Relaxed structures: Fd-3m C(100) on Fm-3m PbTe(100)

13 cells of C(100) on 4 of PbTe(100), with [05-1] along [011]; the film is strained by +1.4% and +1.4% in the plane and −0.3% along its normal. The learned potential PET-MAD placed the film on the substrate, for up to three pairs of terminations. DFT then relaxed up to 6 Å on each side of the interface, with the rest of the substrate held and the rest of the film rigid, and the same atoms of each slab alone.

The strained slab of Fd-3m C(100) alone (C208H26), relaxed in r2SCAN+rVV10:
234
Lattice="9.2034 0 0 0 9.2034 0 0 0 28" pbc="T T F"
C 2.64 5.508 6.864
C 0.038 1.602 7.038
C 3.549 2.299 7.03
C 0.804 2.753 7.041
C 7.082 3.038 7.032
C 4.306 3.463 7.026
C 7.853 4.185 7.033
C 6.409 6.563 7.035
C 0.752 7.279 7.037
C 7.183 7.707 7.033
C 1.51 8.444 7.03
C 5.027 9.151 7.035
C 4.259 8.002 7.051
C 0.76 0.413 7.7
C 4.301 1.131 7.698
C 7.893 1.918 7.699
C 2.171 2.522 7.705
C 5.698 3.255 7.681
C 9.194 3.868 7.708
C 3.497 4.618 7.663
C 7.131 5.373 7.69
C 1.537 6.092 7.651
C 5.07 6.886 7.711
C 8.564 7.493 7.689
C 2.892 8.229 7.703
C 6.373 8.831 7.698
C 7.131 0.773 8.517
C 0.748 5.003 8.544
C 4.31 5.753 8.548
C 3.519 0.128 8.646
C 1.542 1.421 8.647
C 5.089 2.135 8.62
C 6.326 4.374 8.623
C 7.934 6.372 8.626
C 2.264 7.133 8.648
C 9.172 8.614 8.622
C 8.54 2.895 8.748
C 2.799 3.62 8.652
C 5.725 7.858 8.748
C 8.166 0.08 9.5
C 6.093 1.465 9.499
C 3.94 2.888 9.51
C 7.457 3.617 9.547
C 1.795 4.318 9.508
C 5.329 5.041 9.502
C 8.931 5.701 9.504
C 3.262 6.427 9.506
C 6.804 7.131 9.55
C 1.114 7.857 9.506
C 2.529 0.771 9.56
C 0.418 2.174 9.553
C 4.64 8.575 9.552
C 5.364 0.42 10.414
C 8.896 1.123 10.412
C 3.24 1.836 10.418
C 6.774 2.54 10.411
C 1.11 3.25 10.417
C 4.639 3.962 10.396
C 8.191 4.665 10.413
C 2.528 5.373 10.4
C 6.068 6.081 10.412
C 0.418 6.784 10.396
C 3.947 7.5 10.416
C 7.488 8.208 10.413
C 1.818 8.91 10.418
C 0.759 0.418 11.297
C 4.298 1.126 11.297
C 7.838 1.834 11.297
C 2.175 2.542 11.297
C 5.714 3.249 11.297
C 0.051 3.958 11.297
C 3.591 4.665 11.297
C 7.13 5.373 11.297
C 1.467 6.081 11.297
C 5.006 6.789 11.297
C 8.546 7.497 11.297
C 2.883 8.205 11.297
C 6.422 8.913 11.297
C 3.591 0.064 12.185
C 7.13 0.772 12.185
C 1.467 1.48 12.185
C 5.006 2.188 12.185
C 8.546 2.896 12.185
C 2.883 3.603 12.185
C 6.422 4.311 12.185
C 0.759 5.019 12.185
C 4.298 5.727 12.185
C 7.838 6.435 12.185
C 2.175 7.143 12.185
C 5.714 7.851 12.185
C 0.051 8.559 12.185
C 8.192 0.064 13.072
C 2.529 0.772 13.072
C 6.068 1.48 13.072
C 0.405 2.188 13.072
C 3.944 2.896 13.072
C 7.484 3.603 13.072
C 1.821 4.311 13.072
C 5.36 5.019 13.072
C 8.9 5.727 13.072
C 3.237 6.435 13.072
C 6.776 7.143 13.072
C 1.113 7.851 13.072
C 4.652 8.559 13.072
C 5.36 0.418 13.959
C 8.9 1.126 13.959
C 3.237 1.834 13.959
C 6.776 2.542 13.959
C 1.113 3.249 13.959
C 4.652 3.958 13.959
C 8.192 4.665 13.959
C 2.529 5.373 13.959
C 6.068 6.081 13.959
C 0.405 6.789 13.959
C 3.944 7.497 13.959
C 7.484 8.205 13.959
C 1.821 8.913 13.959
C 0.759 0.418 14.847
C 4.298 1.126 14.847
C 7.838 1.834 14.847
C 2.175 2.542 14.847
C 5.714 3.249 14.847
C 0.051 3.958 14.847
C 3.591 4.665 14.847
C 7.13 5.373 14.847
C 1.467 6.081 14.847
C 5.006 6.789 14.847
C 8.546 7.497 14.847
C 2.883 8.205 14.847
C 6.422 8.913 14.847
C 3.591 0.064 15.734
C 7.13 0.772 15.734
C 1.467 1.48 15.734
C 5.006 2.188 15.734
C 8.546 2.896 15.734
C 2.883 3.603 15.734
C 6.422 4.311 15.734
C 0.759 5.019 15.734
C 4.298 5.727 15.734
C 7.838 6.435 15.734
C 2.175 7.143 15.734
C 5.714 7.851 15.734
C 0.051 8.559 15.734
C 8.192 0.064 16.617
C 2.528 0.771 16.617
C 6.068 1.479 16.617
C 0.405 2.187 16.617
C 3.944 2.895 16.617
C 7.484 3.603 16.617
C 1.821 4.311 16.617
C 5.36 5.019 16.617
C 8.9 5.727 16.617
C 3.236 6.435 16.617
C 6.776 7.143 16.617
C 1.113 7.851 16.617
C 4.652 8.559 16.617
C 5.361 0.418 17.502
C 8.9 1.126 17.502
C 3.237 1.834 17.502
C 6.777 2.542 17.502
C 1.113 3.25 17.502
C 4.653 3.958 17.502
C 8.193 4.665 17.502
C 2.529 5.373 17.502
C 6.069 6.081 17.502
C 0.405 6.789 17.502
C 3.945 7.497 17.502
C 7.484 8.205 17.502
C 1.821 8.913 17.502
C 0.758 0.416 18.382
C 4.297 1.124 18.382
C 7.837 1.831 18.382
C 2.174 2.539 18.382
C 5.713 3.247 18.382
C 0.05 3.955 18.382
C 3.59 4.663 18.382
C 7.129 5.371 18.382
C 1.466 6.079 18.382
C 5.005 6.787 18.382
C 8.545 7.495 18.382
C 2.881 8.203 18.382
C 6.421 8.911 18.382
C 3.588 0.059 19.28
C 7.128 0.767 19.28
C 1.464 1.475 19.28
C 5.004 2.183 19.28
C 8.544 2.891 19.28
C 2.88 3.599 19.28
C 6.42 4.307 19.28
C 0.756 5.015 19.28
C 4.296 5.723 19.28
C 7.836 6.431 19.28
C 2.172 7.139 19.28
C 5.712 7.847 19.28
C 0.048 8.555 19.28
C 8.275 0.187 20.112
C 2.611 0.895 20.112
C 6.151 1.603 20.112
C 0.487 2.311 20.112
C 4.027 3.019 20.112
C 7.567 3.727 20.112
C 1.903 4.435 20.112
C 5.443 5.143 20.112
C 8.983 5.851 20.112
C 3.319 6.559 20.112
C 6.859 7.267 20.112
C 1.195 7.975 20.112
C 4.735 8.683 20.112
H 5.293 0.317 20.371
H 8.832 1.024 20.371
H 3.169 1.732 20.371
H 6.708 2.44 20.371
H 1.045 3.148 20.371
H 4.585 3.856 20.371
H 8.124 4.564 20.371
H 2.461 5.272 20.371
H 6.001 5.98 20.371
H 0.337 6.688 20.371
H 3.877 7.396 20.371
H 7.417 8.104 20.371
H 1.753 8.812 20.371
H 2.385 0.55 21.121
H 5.925 1.258 21.121
H 0.261 1.966 21.121
H 3.801 2.674 21.121
H 7.34 3.382 21.121
H 1.677 4.09 21.121
H 5.217 4.798 21.121
H 8.757 5.506 21.121
H 3.093 6.214 21.121
H 6.633 6.922 21.121
H 0.969 7.63 21.121
H 4.509 8.338 21.121
H 8.049 9.046 21.121
